Relaxed structures from a DFT study of Mg at the Σ5 (210)[001] symmetric tilt grain boundary in fcc Rh

They can include metastable forms and reference structures, such as a clean host or a free molecule. Learned potentials proposed many of the starting structures, and made any amorphous part.

A bicrystal and its third vector (MgRh149), relaxed in r2SCAN:
150
Lattice="9.5015 -4.2492 -0.0029 0 8.4984 0.0057 0 0.0177 26.2728" pbc="T T T"
Rh 6.652 -1.65 1.14
Rh 0.95 2.598 1.146
Rh 4.75 2.599 1.145
Rh 8.552 2.599 1.145
Rh 2.849 6.848 1.145
Rh 8.551 -3.38 1.782
Rh 2.85 0.87 1.787
Rh 6.652 0.871 1.785
Rh 0.95 5.12 1.789
Rh 4.75 5.12 1.785
Rh 4.75 -0.832 2.689
Rh 8.552 -0.832 2.693
Rh 2.85 3.417 2.697
Rh 6.651 3.417 2.695
Rh 0.95 7.666 2.701
Rh 6.65 -2.551 3.572
Rh 0.95 1.696 3.58
Rh 4.751 1.697 3.578
Rh 8.55 1.698 3.578
Rh 2.851 5.947 3.578
Rh 2.851 0.015 4.377
Rh 6.65 0.015 4.376
Rh 0.949 4.262 4.376
Rh 4.75 4.265 4.375
Rh 8.55 4.265 4.377
Rh 4.75 -1.69 5.242
Rh 8.551 -1.689 5.246
Rh 2.849 2.56 5.249
Rh 6.65 2.559 5.247
Rh 0.949 6.808 5.251
Rh 0.95 0.867 6.131
Rh 4.75 0.865 6.125
Rh 8.55 0.865 6.127
Rh 2.852 5.114 6.127
Rh 6.652 5.115 6.125
Rh 2.85 -0.821 6.904
Rh 6.651 -0.82 6.902
Rh 0.95 3.431 6.914
Rh 4.749 3.429 6.908
Rh 8.55 3.428 6.91
Rh 8.555 -2.518 7.793
Rh 2.847 1.731 7.799
Rh 6.651 1.731 7.798
Rh 0.95 5.986 7.789
Rh 4.751 5.98 7.798
Rh 0.95 0.027 8.671
Rh 4.747 0.027 8.654
Rh 8.554 0.031 8.664
Rh 2.847 4.28 8.664
Rh 6.654 4.277 8.654
Rh 6.641 -1.662 9.443
Rh 4.76 2.587 9.448
Rh 0.95 2.605 9.48
Rh 8.552 2.595 9.462
Rh 2.848 6.844 9.462
Rh 6.647 0.864 10.343
Rh 4.753 5.114 10.343
Rh 8.55 -3.38 10.351
Rh 2.85 0.869 10.357
Rh 0.95 5.14 10.38
Rh 4.769 -0.82 11.236
Rh 8.533 -0.842 11.209
Rh 2.868 3.407 11.211
Rh 6.632 3.429 11.241
Rh 0.95 7.638 11.263
Rh 6.645 -2.553 11.901
Rh 0.949 1.677 11.908
Rh 4.756 1.696 11.907
Rh 8.511 1.713 11.911
Rh 2.89 5.962 11.911
Rh 2.867 0.022 13.09
Rh 6.664 0.008 13.089
Mg 0.95 4.258 13.095
Rh 4.74 4.257 13.095
Rh 8.536 4.273 13.096
Rh 6.646 -2.557 14.279
Rh 0.951 1.673 14.284
Rh 4.755 1.692 14.285
Rh 8.512 1.708 14.281
Rh 2.889 5.957 14.281
Rh 4.77 -0.823 14.941
Rh 6.634 3.426 14.947
Rh 0.951 7.635 14.928
Rh 8.534 -0.845 14.976
Rh 2.869 3.404 14.979
Rh 8.551 -3.383 15.829
Rh 2.851 0.866 15.835
Rh 6.648 0.861 15.847
Rh 0.95 5.137 15.818
Rh 4.754 5.11 15.847
Rh 6.642 -1.665 16.737
Rh 0.95 2.601 16.711
Rh 4.76 2.584 16.743
Rh 8.553 2.591 16.728
Rh 2.848 6.84 16.729
Rh 0.951 0.023 17.514
Rh 4.748 0.023 17.53
Rh 8.554 0.027 17.524
Rh 2.848 4.276 17.527
Rh 6.655 4.272 17.535
Rh 8.555 -2.522 18.387
Rh 2.847 1.727 18.392
Rh 6.651 1.727 18.393
Rh 0.95 5.983 18.408
Rh 4.751 5.977 18.393
Rh 2.851 -0.825 19.275
Rh 6.652 -0.825 19.277
Rh 0.95 3.426 19.277
Rh 4.75 3.425 19.283
Rh 8.551 3.424 19.281
Rh 0.951 0.862 20.058
Rh 4.75 0.861 20.063
Rh 8.55 0.86 20.062
Rh 2.852 5.11 20.062
Rh 6.652 5.11 20.063
Rh 4.751 -1.693 20.939
Rh 8.552 -1.693 20.94
Rh 2.851 2.557 20.943
Rh 6.651 2.555 20.944
Rh 0.95 6.804 20.941
Rh 2.851 0.011 21.809
Rh 6.651 0.011 21.81
Rh 0.95 4.258 21.818
Rh 4.751 4.26 21.816
Rh 8.55 4.26 21.814
Rh 6.651 -2.556 22.605
Rh 0.951 1.692 22.609
Rh 4.752 1.693 22.611
Rh 8.551 1.694 22.611
Rh 2.852 5.943 22.611
Rh 4.751 -0.833 23.491
Rh 8.552 -0.832 23.492
Rh 2.851 3.417 23.495
Rh 6.652 3.416 23.496
Rh 0.951 7.666 23.491
Rh 8.551 -3.379 24.397
Rh 2.85 0.871 24.403
Rh 6.652 0.872 24.405
Rh 0.95 5.121 24.407
Rh 4.75 5.121 24.405
Rh 6.652 -1.659 25.044
Rh 0.95 2.589 25.049
Rh 4.75 2.591 25.049
Rh 8.552 2.59 25.049
Rh 2.849 6.839 25.049
Rh 0.95 0.048 26.235
Rh 4.75 0.044 26.235
Rh 8.553 0.046 26.235
Rh 2.848 4.295 26.235
Rh 6.652 4.293 26.235

A bicrystal and its third vector (MgRh59), relaxed in r2SCAN:
60
Lattice="5.7009 -4.2492 0.0047 1.9003 4.2492 -0.0047 -0.0002 -0.029 26.3187" pbc="T T T"
Rh 2.851 -1.706 1.145
Rh 6.648 -1.708 1.146
Rh 4.749 -3.424 1.791
Rh 2.851 0.828 1.784
Rh 4.75 -0.878 2.703
Rh 2.85 3.373 2.695
Rh 0.951 1.649 3.58
Rh 4.749 1.648 3.578
Rh 2.851 -0.033 4.373
Rh 6.65 -0.035 4.374
Rh 2.851 2.512 5.25
Rh 4.751 -1.739 5.253
Rh 0.953 0.82 6.126
Rh 4.749 0.818 6.127
Rh 2.85 -0.866 6.911
Rh 6.654 -0.866 6.915
Rh 4.752 -2.562 7.791
Rh 2.854 1.685 7.806
Rh 0.944 -0.011 8.656
Rh 4.758 -0.023 8.661
Rh 2.859 -1.713 9.448
Rh 6.648 -1.694 9.48
Rh 4.757 -3.414 10.387
Rh 2.853 0.816 10.352
Rh 4.73 -0.895 11.227
Rh 2.864 3.363 11.189
Rh 0.988 1.651 11.93
Rh 4.721 1.663 11.928
Rh 2.859 -0.031 13.121
Mg 6.645 -0.034 13.124
Rh 0.987 1.651 14.309
Rh 4.72 1.662 14.311
Rh 4.729 -0.897 15.021
Rh 2.864 3.362 15.05
Rh 4.756 -3.416 15.859
Rh 2.852 0.814 15.887
Rh 2.859 -1.714 16.799
Rh 6.648 -1.695 16.768
Rh 0.944 -0.012 17.588
Rh 4.758 -0.024 17.582
Rh 2.854 1.683 18.432
Rh 4.752 -2.564 18.456
Rh 2.85 -0.866 19.337
Rh 6.654 -0.867 19.333
Rh 0.952 0.819 20.115
Rh 4.749 0.818 20.114
Rh 4.751 -1.74 20.993
Rh 2.851 2.51 20.987
Rh 2.852 -0.034 21.869
Rh 6.65 -0.035 21.868
Rh 0.951 1.648 22.661
Rh 4.749 1.648 22.663
Rh 4.75 -0.883 23.544
Rh 2.851 3.367 23.541
Rh 4.75 -3.431 24.457
Rh 2.85 0.821 24.455
Rh 2.851 -1.697 25.097
Rh 6.649 -1.698 25.096
Rh 0.947 -0.05 26.274
Rh 4.751 -0.043 26.273
